Relaxed structures from a DFT study of Mg in place of Ga at the 180° domain wall on (10-10) in wurtzite GaN

They can include metastable forms and reference structures, such as a clean host or a free molecule. Learned potentials proposed many of the starting structures, and made any amorphous part.

The defect with the wall at one place (Ga107MgN108, charge -1), relaxed in r2SCAN+rVV10:
216
Lattice="10.3488 0 0 0 9.5308 0 0.0003 1.5883 24.8542" pbc="T T T"
N 2.854 2.295 0.971
Ga 4.834 2.295 0.974
N 8.028 2.295 0.972
Ga 10.008 2.294 0.977
N 2.855 5.471 0.973
Ga 4.834 5.472 0.976
N 8.027 5.472 0.975
Ga 10.007 5.471 0.984
N 2.854 8.648 0.971
Ga 4.834 8.649 0.974
N 8.028 8.648 0.973
Ga 10.008 8.649 0.977
Ga 2.226 0.706 1.844
Ga 7.401 0.706 1.845
Ga 2.227 3.883 1.845
Ga 7.4 3.882 1.847
Ga 2.227 7.06 1.845
Ga 7.4 7.061 1.847
N 0.286 0.706 1.868
N 5.46 0.706 1.866
N 0.286 3.882 1.87
N 5.459 3.882 1.867
N 0.286 7.061 1.87
N 5.459 7.061 1.867
N 2.863 0.706 3.693
Ga 4.81 0.706 3.701
N 8.037 0.706 3.694
Ga 9.984 0.706 3.702
N 2.863 3.883 3.693
Ga 4.81 3.883 3.702
N 8.037 3.882 3.695
Ga 9.984 3.882 3.704
N 2.863 7.06 3.694
Ga 4.81 7.06 3.702
N 8.037 7.06 3.695
Ga 9.984 7.061 3.704
N 0.276 2.294 4.612
Ga 2.223 2.294 4.6
N 5.45 2.294 4.611
Ga 7.397 2.294 4.6
N 0.276 5.471 4.61
Ga 2.223 5.471 4.599
N 5.45 5.471 4.61
Ga 7.397 5.471 4.6
N 0.276 8.649 4.611
Ga 2.223 8.649 4.599
N 5.45 8.649 4.611
Ga 7.397 8.649 4.6
N 2.873 2.294 6.438
N 8.047 2.294 6.439
N 2.873 5.471 6.437
N 8.047 5.471 6.438
N 2.873 8.649 6.437
N 8.047 8.649 6.438
Ga 4.814 2.294 6.457
Ga 9.988 2.294 6.457
Ga 4.814 5.471 6.456
Ga 9.988 5.471 6.455
Ga 4.814 8.649 6.456
Ga 9.988 8.649 6.455
N 0.267 0.706 7.331
Ga 2.247 0.706 7.326
N 5.441 0.706 7.333
Ga 7.421 0.706 7.328
N 0.267 3.883 7.331
Ga 2.247 3.883 7.326
N 5.441 3.883 7.333
Ga 7.421 3.883 7.327
N 0.269 7.06 7.327
Ga 2.248 7.06 7.323
N 5.441 7.06 7.331
Ga 7.421 7.06 7.326
Ga 0.333 0.706 9.278
N 2.313 0.706 9.264
Ga 5.508 0.706 9.28
N 7.487 0.706 9.265
Ga 0.333 3.883 9.278
N 2.313 3.883 9.264
Ga 5.508 3.883 9.28
N 7.487 3.883 9.265
Ga 0.334 7.06 9.271
N 2.314 7.06 9.261
Ga 5.509 7.06 9.278
N 7.487 7.06 9.263
Ga 2.939 5.472 10.149
Ga 2.939 8.648 10.15
Ga 2.938 2.295 10.152
N 4.879 2.295 10.16
Ga 8.113 2.295 10.153
N 10.054 2.295 10.154
N 4.88 5.472 10.158
Ga 8.113 5.472 10.15
N 10.054 5.475 10.15
N 4.88 8.648 10.158
Ga 8.113 8.648 10.15
N 10.054 8.645 10.15
Ga 0.351 2.295 12.003
N 2.299 2.295 11.986
Ga 5.529 2.295 12.006
N 7.475 2.295 11.989
Ga 0.356 5.476 11.995
N 2.302 5.474 11.984
Ga 5.529 5.472 12.004
N 7.474 5.473 11.985
Ga 0.355 8.644 11.995
N 2.302 8.646 11.984
Ga 5.529 8.648 12.004
N 7.474 8.647 11.985
Ga 2.932 3.883 12.912
N 4.883 3.884 12.902
Ga 8.113 3.885 12.911
N 10.06 3.894 12.883
Ga 2.934 7.06 12.911
N 4.885 7.06 12.906
Ga 8.11 7.06 12.91
N 10.06 7.06 12.902
Ga 2.932 10.237 12.912
N 4.883 10.236 12.902
Ga 8.113 10.235 12.912
N 10.06 10.226 12.883
Ga 0.34 3.871 14.74
N 2.297 3.884 14.736
Ga 5.522 3.884 14.747
N 7.464 3.891 14.735
N 2.296 7.06 14.739
N 7.471 7.06 14.739
Ga 0.34 10.249 14.74
N 2.297 10.236 14.736
Ga 5.522 10.236 14.747
N 7.464 10.229 14.735
Ga 0.346 7.06 14.752
Ga 5.522 7.06 14.751
N 4.896 2.295 15.65
N 10.028 2.295 15.567
Ga 2.935 2.295 15.676
Ga 8.12 2.295 15.65
Ga 2.926 5.468 15.664
N 4.878 5.473 15.659
Ga 8.112 5.47 15.663
N 10.059 5.471 15.656
N 4.878 8.648 15.659
N 10.059 8.649 15.656
Ga 2.926 8.652 15.664
Ga 8.112 8.65 15.663
Mg 0.329 2.295 17.493
N 2.37 2.295 17.494
Ga 5.522 2.295 17.496
N 7.475 2.295 17.494
Ga 0.339 5.462 17.51
N 2.297 5.472 17.495
Ga 5.521 5.473 17.497
N 7.462 5.478 17.49
N 2.297 8.648 17.495
Ga 5.521 8.647 17.497
N 7.463 8.643 17.49
Ga 0.339 8.658 17.51
Ga 2.937 3.869 18.401
N 4.896 3.89 18.419
Ga 8.122 3.891 18.414
Ga 2.929 7.06 18.407
N 4.88 7.06 18.416
Ga 8.118 7.06 18.404
N 10.061 7.06 18.413
N 4.896 10.23 18.419
Ga 8.122 10.229 18.415
Ga 2.937 10.251 18.401
N 10.029 3.952 18.459
N 10.029 10.168 18.459
Ga 0.338 3.893 20.239
Ga 5.522 3.884 20.248
Ga 0.34 7.06 20.247
Ga 5.523 7.06 20.246
N 7.473 7.06 20.248
Ga 0.338 10.227 20.239
Ga 5.522 10.236 20.248
N 2.298 3.886 20.251
N 7.465 3.884 20.26
N 2.294 7.06 20.25
N 2.298 10.234 20.251
N 7.465 10.236 20.26
Ga 2.934 2.295 21.148
N 4.882 2.295 21.169
Ga 8.119 2.295 21.151
N 10.063 2.295 21.173
Ga 2.938 5.471 21.15
N 4.885 5.474 21.171
Ga 8.121 5.47 21.153
N 10.063 5.48 21.191
Ga 2.938 8.649 21.15
N 4.885 8.646 21.171
Ga 8.121 8.649 21.153
N 10.063 8.64 21.192
Ga 0.35 2.295 23.002
N 2.292 2.295 22.999
Ga 5.526 2.295 23.002
N 7.466 2.295 23
Ga 0.352 5.474 23.014
N 2.294 5.473 23.001
Ga 5.527 5.472 23.005
N 7.467 5.473 23.001
Ga 0.352 8.645 23.014
N 2.294 8.647 23.001
Ga 5.526 8.648 23.005
N 7.467 8.647 23.001
Ga 2.921 3.882 23.875
N 4.901 3.883 23.892
Ga 8.097 3.883 23.876
N 10.076 3.882 23.898
Ga 2.923 7.06 23.877
N 4.902 7.06 23.895
Ga 8.099 7.06 23.88
N 10.078 7.06 23.908
Ga 2.921 10.237 23.875
N 4.901 10.237 23.892
Ga 8.097 10.237 23.876
N 10.076 10.238 23.898

The defect with the wall at one place (Ga107MgN108, charge -1), relaxed in r2SCAN+rVV10:
216
Lattice="10.3488 0 0 0 9.5308 0 0.0003 1.5883 24.8542" pbc="T T T"
N 2.857 2.294 0.967
Ga 4.835 2.294 0.982
N 8.03 2.294 0.965
Ga 10.01 2.294 0.975
N 2.857 5.471 0.97
Ga 4.836 5.471 0.984
N 8.03 5.471 0.968
Ga 10.01 5.471 0.982
N 2.857 8.648 0.969
Ga 4.836 8.648 0.984
N 8.03 8.648 0.968
Ga 10.011 8.648 0.982
N 0.29 0.709 1.854
Ga 2.23 0.706 1.854
N 5.464 0.706 1.862
Ga 7.405 0.706 1.854
N 0.29 3.879 1.854
Ga 2.231 3.882 1.854
N 5.464 3.882 1.862
Ga 7.405 3.882 1.854
N 0.29 7.059 1.858
Ga 2.231 7.059 1.857
N 5.465 7.059 1.864
Ga 7.406 7.059 1.856
N 2.87 0.707 3.689
Ga 4.815 0.706 3.708
N 8.042 0.708 3.688
Ga 9.988 0.71 3.7
N 2.87 3.881 3.689
Ga 4.815 3.882 3.708
N 8.042 3.88 3.688
Ga 9.988 3.878 3.7
N 2.869 7.059 3.693
Ga 4.815 7.059 3.71
N 8.045 7.059 3.69
Ga 9.993 7.059 3.707
N 0.284 2.294 4.606
Ga 2.234 2.294 4.615
N 5.459 2.294 4.611
Ga 7.41 2.294 4.616
N 0.283 5.46 4.587
Ga 2.231 5.469 4.616
N 5.461 5.47 4.606
Ga 7.412 5.471 4.616
Ga 2.231 8.65 4.616
N 5.461 8.649 4.606
Ga 7.412 8.648 4.616
N 0.283 8.659 4.587
N 2.873 2.294 6.443
N 8.048 2.294 6.443
N 2.88 5.463 6.439
N 8.047 5.47 6.44
Ga 10.005 5.483 6.444
N 8.047 8.648 6.44
Ga 10.005 8.636 6.444
N 2.88 8.656 6.439
Ga 4.822 2.294 6.456
Ga 9.998 2.294 6.456
Ga 4.822 5.47 6.451
Ga 4.822 8.649 6.451
N 0.316 7.059 7.271
N 0.285 0.705 7.36
Ga 2.232 0.704 7.367
N 5.466 0.707 7.363
Ga 7.418 0.702 7.368
N 0.285 3.883 7.36
Ga 2.232 3.884 7.367
N 5.466 3.881 7.363
Ga 7.418 3.886 7.368
Ga 2.224 7.059 7.355
N 5.448 7.059 7.354
Ga 7.409 7.06 7.381
N 2.882 0.711 9.194
Ga 4.823 0.707 9.201
N 8.047 0.706 9.2
Ga 10.005 0.696 9.214
N 2.882 3.876 9.194
Ga 4.823 3.881 9.201
N 8.047 3.882 9.2
Ga 10.005 3.892 9.214
N 2.869 7.059 9.198
Ga 4.822 7.059 9.201
N 7.974 7.06 9.198
Mg 10.015 7.059 9.197
N 0.283 2.294 10.117
Ga 2.227 2.294 10.109
N 5.464 2.294 10.12
Ga 7.415 2.294 10.111
Ga 2.222 5.463 10.119
N 5.448 5.464 10.123
Ga 7.407 5.485 10.105
Ga 7.407 8.634 10.105
Ga 2.222 8.656 10.119
N 5.448 8.655 10.123
N 0.315 5.402 10.164
N 0.315 8.717 10.163
Ga 4.822 2.294 11.95
Ga 10.006 5.461 11.944
Ga 10.006 8.658 11.944
N 2.871 2.294 11.953
N 8.05 2.294 11.954
Ga 10.004 2.294 11.951
N 2.88 5.47 11.964
Ga 4.822 5.47 11.953
N 8.046 5.468 11.956
N 2.879 8.648 11.964
Ga 4.822 8.649 11.953
N 8.046 8.651 11.956
N 0.281 3.874 12.896
Ga 2.223 3.883 12.857
N 5.459 3.88 12.875
Ga 7.406 3.884 12.855
N 0.281 7.059 12.878
Ga 2.225 7.059 12.855
N 5.462 7.059 12.874
Ga 7.41 7.059 12.852
N 0.281 10.245 12.896
Ga 2.223 10.235 12.857
N 5.459 10.239 12.875
Ga 7.406 10.235 12.855
N 2.877 3.881 14.705
Ga 4.817 3.882 14.709
N 8.05 3.881 14.705
Ga 9.992 3.879 14.718
N 2.878 7.059 14.705
Ga 4.818 7.059 14.706
N 8.052 7.059 14.703
Ga 9.994 7.059 14.706
N 2.877 10.238 14.705
Ga 4.817 10.237 14.709
N 8.05 10.237 14.705
Ga 9.992 10.239 14.718
N 0.267 2.294 15.612
Ga 2.245 2.294 15.584
N 5.442 2.294 15.599
Ga 7.421 2.294 15.582
N 0.268 5.471 15.602
Ga 2.247 5.471 15.581
N 5.443 5.471 15.596
Ga 7.423 5.471 15.579
N 0.268 8.647 15.602
Ga 2.247 8.648 15.58
N 5.443 8.648 15.596
Ga 7.423 8.647 15.579
Ga 0.337 2.294 17.542
N 2.317 2.294 17.534
Ga 5.509 2.294 17.535
N 7.489 2.294 17.531
Ga 0.336 5.471 17.535
N 2.316 5.47 17.531
Ga 5.51 5.471 17.532
N 7.49 5.471 17.529
Ga 0.336 8.647 17.535
N 2.316 8.648 17.531
Ga 5.51 8.648 17.532
N 7.49 8.648 17.529
Ga 2.944 3.883 18.405
N 4.884 3.883 18.425
Ga 8.117 3.883 18.404
N 10.058 3.884 18.428
Ga 2.943 7.059 18.404
N 4.884 7.059 18.424
Ga 8.117 7.059 18.403
N 10.058 7.059 18.427
Ga 2.944 10.236 18.405
N 4.884 10.235 18.425
Ga 8.117 10.236 18.404
N 10.058 10.235 18.428
Ga 0.359 3.883 20.262
N 2.307 3.882 20.253
Ga 5.534 3.882 20.261
N 7.481 3.882 20.252
Ga 0.36 7.059 20.261
N 2.307 7.059 20.252
Ga 5.534 7.059 20.26
N 7.481 7.059 20.251
Ga 0.359 10.235 20.262
N 2.307 10.236 20.253
Ga 5.534 10.236 20.261
N 7.481 10.236 20.252
Ga 2.947 2.294 21.159
N 4.894 2.294 21.169
Ga 8.121 2.293 21.157
N 10.068 2.293 21.169
Ga 2.947 5.471 21.159
N 4.894 5.471 21.169
Ga 8.121 5.471 21.157
N 10.068 5.472 21.169
Ga 2.947 8.647 21.159
N 4.894 8.647 21.17
Ga 8.121 8.647 21.158
N 10.068 8.647 21.17
Ga 0.356 2.293 23.013
N 2.297 2.293 22.997
Ga 5.53 2.293 23.014
N 7.47 2.293 22.995
Ga 0.356 5.471 23.014
N 2.297 5.471 22.997
Ga 5.53 5.471 23.014
N 7.471 5.471 22.995
Ga 0.356 8.647 23.015
N 2.297 8.648 22.997
Ga 5.53 8.648 23.015
N 7.471 8.648 22.996
Ga 2.923 3.882 23.884
N 4.903 3.882 23.89
Ga 8.096 3.882 23.882
N 10.075 3.882 23.885
Ga 2.923 7.059 23.886
N 4.903 7.059 23.891
Ga 8.098 7.059 23.885
N 10.077 7.059 23.89
Ga 2.923 10.236 23.886
N 4.903 10.236 23.891
Ga 8.097 10.236 23.884
N 10.077 10.236 23.889

The defect with the wall at one place (Ga107MgN108, charge -1), relaxed in r2SCAN+rVV10:
216
Lattice="10.3488 0 0 0 9.5308 0 0.0003 1.5883 24.8542" pbc="T T T"
N 2.852 2.295 0.966
Ga 4.832 2.295 0.977
N 8.026 2.295 0.967
Ga 10.006 2.294 0.976
N 2.852 5.472 0.966
Ga 4.832 5.472 0.977
N 8.026 5.472 0.967
Ga 10.006 5.473 0.977
N 2.852 8.649 0.966
Ga 4.832 8.649 0.978
N 8.026 8.649 0.967
Ga 10.006 8.649 0.978
Ga 2.225 0.707 1.848
Ga 7.399 0.706 1.849
Ga 2.225 3.884 1.846
Ga 7.399 3.884 1.847
Ga 2.225 7.06 1.848
Ga 7.399 7.061 1.849
N 0.284 0.707 1.859
N 5.458 0.707 1.861
N 0.284 3.884 1.856
N 5.458 3.883 1.859
N 0.284 7.06 1.86
N 5.458 7.06 1.861
N 2.862 0.707 3.687
Ga 4.809 0.706 3.705
N 8.037 0.706 3.689
Ga 9.984 0.706 3.703
N 2.863 3.883 3.685
Ga 4.809 3.884 3.703
N 8.036 3.883 3.687
Ga 9.983 3.883 3.697
N 2.862 7.06 3.688
Ga 4.809 7.061 3.705
N 8.037 7.06 3.689
Ga 9.984 7.061 3.703
N 0.276 2.298 4.597
Ga 2.222 2.296 4.6
N 5.45 2.296 4.604
Ga 7.397 2.295 4.602
N 0.276 5.469 4.597
Ga 2.222 5.471 4.6
N 5.45 5.471 4.604
Ga 7.397 5.471 4.602
N 0.274 8.649 4.602
Ga 2.221 8.649 4.602
N 5.451 8.649 4.605
Ga 7.399 8.649 4.605
N 2.874 2.298 6.43
N 8.047 2.296 6.433
N 2.874 5.469 6.43
N 8.047 5.471 6.433
N 2.874 8.649 6.43
N 8.048 8.649 6.438
Ga 4.813 2.296 6.457
Ga 9.989 2.298 6.45
Ga 4.813 5.471 6.457
Ga 9.989 5.469 6.45
Ga 4.812 8.649 6.457
Ga 9.991 8.649 6.461
N 0.275 0.715 7.307
Ga 2.248 0.708 7.326
N 5.439 0.708 7.325
Ga 7.421 0.708 7.332
N 0.266 3.884 7.326
Ga 2.244 3.884 7.328
N 5.441 3.883 7.33
Ga 7.422 3.884 7.33
N 0.275 7.052 7.306
Ga 2.248 7.059 7.326
N 5.439 7.059 7.325
Ga 7.421 7.059 7.332
Ga 0.322 0.696 9.266
N 2.312 0.706 9.257
Ga 5.501 0.708 9.279
N 7.47 0.715 9.264
Ga 0.328 3.884 9.282
N 2.308 3.884 9.262
Ga 5.504 3.884 9.282
N 7.483 3.883 9.265
Ga 0.322 7.071 9.266
N 2.312 7.061 9.257
Ga 5.501 7.059 9.279
N 7.47 7.052 9.264
Ga 8.117 8.649 10.138
N 10.017 8.649 10.059
Ga 2.926 2.292 10.151
N 4.869 2.297 10.16
Ga 8.112 2.293 10.152
N 10.051 2.294 10.155
Ga 2.926 5.475 10.151
N 4.869 5.47 10.16
Ga 8.112 5.473 10.152
N 10.051 5.473 10.155
Ga 2.935 8.649 10.165
N 4.885 8.649 10.151
Ga 0.342 2.285 12.013
N 2.297 2.295 11.991
Ga 5.524 2.296 12.001
N 7.462 2.301 11.987
Ga 0.342 5.482 12.013
N 2.297 5.471 11.991
Ga 5.524 5.471 12.001
N 7.462 5.466 11.987
Mg 0.329 8.649 11.99
N 2.368 8.649 11.989
Ga 5.524 8.649 12
N 7.474 8.649 11.991
Ga 2.925 3.883 12.903
N 4.877 3.883 12.913
Ga 8.114 3.884 12.901
N 10.058 3.883 12.909
Ga 2.932 7.075 12.896
N 4.893 7.053 12.916
Ga 8.117 7.053 12.911
Ga 2.932 10.222 12.896
N 4.893 10.244 12.916
Ga 8.118 10.245 12.911
N 10.026 6.992 12.954
N 10.026 10.305 12.954
Ga 0.338 3.883 14.742
N 2.292 3.883 14.747
Ga 5.521 3.883 14.742
N 7.471 3.883 14.746
Ga 0.337 7.051 14.734
N 2.295 7.057 14.748
Ga 5.52 7.059 14.744
Ga 0.337 10.247 14.734
N 2.295 10.24 14.748
Ga 5.52 10.238 14.744
N 7.462 7.06 14.757
N 7.462 10.238 14.757
Ga 2.93 2.294 15.654
N 4.881 2.298 15.668
Ga 8.113 2.294 15.657
N 10.059 2.303 15.687
Ga 2.93 5.473 15.654
N 4.881 5.469 15.668
Ga 8.113 5.473 15.657
N 10.058 5.463 15.687
Ga 2.926 8.649 15.652
N 4.877 8.649 15.666
Ga 8.111 8.649 15.655
N 10.059 8.649 15.669
Ga 0.349 2.298 17.501
N 2.3 2.296 17.503
Ga 5.523 2.296 17.492
N 7.472 2.296 17.502
Ga 0.349 5.469 17.501
N 2.3 5.471 17.503
Ga 5.523 5.471 17.492
N 7.472 5.47 17.502
Ga 0.347 8.649 17.49
N 2.297 8.649 17.501
Ga 5.522 8.649 17.49
N 7.472 8.649 17.502
Ga 2.939 3.883 18.409
N 4.887 3.883 18.419
Ga 8.113 3.883 18.41
N 10.061 3.883 18.431
Ga 2.937 7.061 18.407
N 4.887 7.06 18.417
Ga 8.113 7.06 18.407
N 10.061 7.061 18.422
Ga 2.937 10.237 18.407
N 4.887 10.237 18.417
Ga 8.113 10.237 18.407
N 10.061 10.237 18.422
Ga 5.525 3.883 20.248
Ga 0.35 7.061 20.248
Ga 5.525 7.06 20.246
Ga 0.35 10.237 20.248
Ga 5.525 10.237 20.246
Ga 0.351 3.883 20.254
N 2.302 3.883 20.253
N 7.475 3.883 20.253
N 2.301 7.06 20.251
N 7.475 7.06 20.251
N 2.301 10.237 20.25
N 7.475 10.237 20.251
Ga 2.945 2.294 21.155
N 4.89 2.294 21.168
Ga 8.119 2.294 21.155
N 10.065 2.293 21.171
Ga 2.945 5.472 21.155
N 4.89 5.472 21.168
Ga 8.119 5.472 21.155
N 10.065 5.473 21.171
Ga 2.944 8.649 21.154
N 4.89 8.649 21.167
Ga 8.119 8.649 21.154
N 10.064 8.649 21.169
Ga 0.352 2.294 23.009
N 2.294 2.294 22.995
Ga 5.527 2.294 23.007
N 7.468 2.294 22.995
Ga 0.352 5.472 23.009
N 2.293 5.472 22.995
Ga 5.527 5.472 23.007
N 7.467 5.472 22.995
Ga 0.352 8.649 23.008
N 2.293 8.649 22.994
Ga 5.527 8.649 23.007
N 7.468 8.649 22.994
Ga 2.921 3.883 23.879
N 4.901 3.883 23.889
Ga 8.095 3.883 23.879
N 10.074 3.883 23.889
Ga 2.921 7.061 23.879
N 4.901 7.061 23.889
Ga 8.095 7.061 23.879
N 10.074 7.061 23.889
Ga 2.921 10.237 23.879
N 4.901 10.237 23.889
Ga 8.095 10.237 23.88
N 10.074 10.237 23.89

The defect with the wall at one place (Ga107MgN108, charge -1), relaxed in r2SCAN+rVV10:
216
Lattice="10.3488 0 0 0 9.5308 0 0.0003 1.5883 24.8542" pbc="T T T"
N 2.849 2.294 0.966
Ga 4.828 2.295 0.978
N 8.023 2.295 0.966
Ga 10.003 2.294 0.975
N 2.849 5.472 0.966
Ga 4.828 5.472 0.978
N 8.022 5.472 0.966
Ga 10.003 5.473 0.975
N 2.849 8.649 0.966
Ga 4.828 8.649 0.978
N 8.023 8.649 0.967
Ga 10.003 8.648 0.977
Ga 2.222 0.706 1.848
Ga 7.396 0.706 1.849
Ga 2.222 3.883 1.847
Ga 7.395 3.883 1.847
Ga 2.222 7.06 1.849
Ga 7.396 7.06 1.849
N 0.281 0.707 1.859
N 5.455 0.706 1.862
N 0.281 3.883 1.854
N 5.455 3.883 1.861
N 0.281 7.06 1.859
N 5.455 7.06 1.862
N 2.858 0.706 3.687
Ga 4.803 0.706 3.704
N 8.032 0.706 3.688
Ga 9.978 0.707 3.7
N 2.858 3.883 3.685
Ga 4.803 3.883 3.703
N 8.031 3.883 3.686
Ga 9.977 3.883 3.693
N 2.858 7.06 3.688
Ga 4.803 7.061 3.704
N 8.032 7.06 3.688
Ga 9.978 7.06 3.7
N 0.271 2.299 4.594
Ga 2.221 2.296 4.606
N 5.445 2.295 4.606
Ga 7.395 2.295 4.607
N 0.271 5.468 4.595
Ga 2.221 5.471 4.607
N 5.445 5.472 4.606
Ga 7.395 5.471 4.607
N 0.271 8.649 4.598
Ga 2.221 8.649 4.608
N 5.446 8.649 4.607
Ga 7.397 8.649 4.61
N 2.86 2.296 6.435
N 8.031 2.296 6.436
Ga 9.983 2.3 6.439
N 2.86 5.47 6.435
N 8.031 5.47 6.436
Ga 9.983 5.466 6.439
N 2.859 8.649 6.437
N 8.035 8.649 6.439
Ga 9.988 8.649 6.447
Ga 4.809 2.294 6.452
Ga 4.809 5.472 6.452
Ga 4.808 8.649 6.453
N 0.272 0.719 7.327
N 0.272 7.048 7.327
Ga 2.216 0.707 7.357
N 5.447 0.706 7.358
Ga 7.393 0.706 7.358
N 0.271 3.883 7.351
Ga 2.217 3.883 7.355
N 5.446 3.883 7.358
Ga 7.392 3.883 7.357
Ga 2.216 7.059 7.357
N 5.447 7.06 7.358
Ga 7.393 7.06 7.358
N 2.872 0.709 9.18
Ga 4.807 0.702 9.213
N 8.045 0.71 9.184
Ga 9.995 0.699 9.189
N 2.868 3.883 9.185
Ga 4.807 3.883 9.211
N 8.044 3.883 9.186
Ga 9.988 3.883 9.21
N 2.872 7.058 9.18
Ga 4.807 7.064 9.213
N 8.045 7.057 9.184
Ga 9.995 7.068 9.189
N 0.276 8.649 9.989
N 0.263 2.294 10.078
Ga 2.239 2.291 10.077
N 5.437 2.295 10.083
Ga 7.419 2.293 10.08
N 0.263 5.473 10.078
Ga 2.239 5.476 10.077
N 5.437 5.472 10.083
Ga 7.419 5.473 10.081
Ga 2.217 8.649 10.086
N 5.452 8.649 10.083
Ga 7.434 8.649 10.088
Ga 0.327 2.286 12.038
N 2.315 2.296 12.015
Ga 5.505 2.296 12.032
N 7.475 2.3 12.018
Ga 0.327 5.48 12.038
N 2.315 5.47 12.015
Ga 5.505 5.471 12.032
N 7.475 5.466 12.018
Mg 0.298 8.649 12.016
N 2.39 8.649 11.99
Ga 5.497 8.649 12.031
N 7.488 8.649 12.029
Ga 2.932 3.883 12.894
N 4.874 3.883 12.919
Ga 8.122 3.883 12.894
N 10.057 3.883 12.912
Ga 8.126 7.049 12.909
Ga 2.934 7.075 12.882
N 4.887 7.053 12.924
Ga 2.934 10.222 12.882
N 4.887 10.244 12.924
Ga 8.126 10.248 12.909
N 10.027 6.99 12.963
N 10.027 10.307 12.963
Ga 0.347 3.883 14.748
N 2.297 3.883 14.746
Ga 5.53 3.883 14.749
N 7.477 3.883 14.746
Ga 0.347 7.05 14.741
N 2.302 7.058 14.744
Ga 0.347 10.247 14.741
N 2.301 10.239 14.744
Ga 5.527 7.059 14.753
N 7.467 7.059 14.759
Ga 5.527 10.238 14.753
N 7.467 10.238 14.759
Ga 2.929 8.649 15.649
Ga 2.933 2.293 15.651
N 4.885 2.298 15.669
Ga 8.117 2.294 15.657
N 10.063 2.303 15.688
Ga 2.933 5.473 15.651
N 4.885 5.468 15.669
Ga 8.117 5.472 15.657
N 10.063 5.463 15.688
N 4.881 8.649 15.668
Ga 8.115 8.649 15.655
N 10.063 8.649 15.67
Ga 0.352 2.298 17.503
N 2.303 2.296 17.502
Ga 5.526 2.296 17.495
N 7.474 2.296 17.503
Ga 0.352 5.468 17.503
N 2.303 5.471 17.502
Ga 5.526 5.471 17.495
N 7.474 5.47 17.503
Ga 0.35 8.649 17.491
N 2.301 8.649 17.5
Ga 5.526 8.649 17.492
N 7.475 8.649 17.503
Ga 2.941 3.883 18.409
N 4.889 3.883 18.42
Ga 8.115 3.883 18.411
N 10.063 3.883 18.432
Ga 2.939 7.061 18.406
N 4.889 7.06 18.418
Ga 8.115 7.06 18.408
N 10.063 7.06 18.422
Ga 2.939 10.236 18.406
N 4.889 10.237 18.417
Ga 8.115 10.237 18.408
N 10.063 10.236 18.422
Ga 5.526 3.883 20.249
Ga 0.351 7.061 20.249
N 2.302 7.06 20.25
Ga 5.526 7.06 20.247
Ga 0.351 10.236 20.249
N 2.302 10.237 20.25
Ga 5.526 10.237 20.247
Ga 0.352 3.883 20.255
N 2.302 3.883 20.252
N 7.475 3.883 20.253
N 7.476 7.06 20.251
N 7.476 10.237 20.251
Ga 2.944 2.294 21.155
N 4.89 2.294 21.168
Ga 8.119 2.294 21.155
N 10.064 2.293 21.171
Ga 2.944 5.472 21.155
N 4.89 5.472 21.168
Ga 8.119 5.472 21.155
N 10.064 5.473 21.171
Ga 2.944 8.649 21.154
N 4.89 8.649 21.167
Ga 8.118 8.649 21.154
N 10.064 8.649 21.169
Ga 0.351 2.294 23.009
N 2.292 2.294 22.995
Ga 5.525 2.294 23.008
N 7.466 2.294 22.995
Ga 0.351 5.472 23.01
N 2.292 5.472 22.995
Ga 5.525 5.472 23.008
N 7.466 5.472 22.995
Ga 0.351 8.649 23.008
N 2.292 8.649 22.994
Ga 5.525 8.649 23.008
N 7.466 8.649 22.994
Ga 2.919 3.883 23.879
N 4.898 3.883 23.889
Ga 8.092 3.883 23.879
N 10.072 3.883 23.888
Ga 2.919 7.061 23.879
N 4.899 7.06 23.889
Ga 8.092 7.061 23.879
N 10.072 7.061 23.889
Ga 2.919 10.237 23.879
N 4.898 10.237 23.89
Ga 8.093 10.237 23.879
N 10.072 10.236 23.89
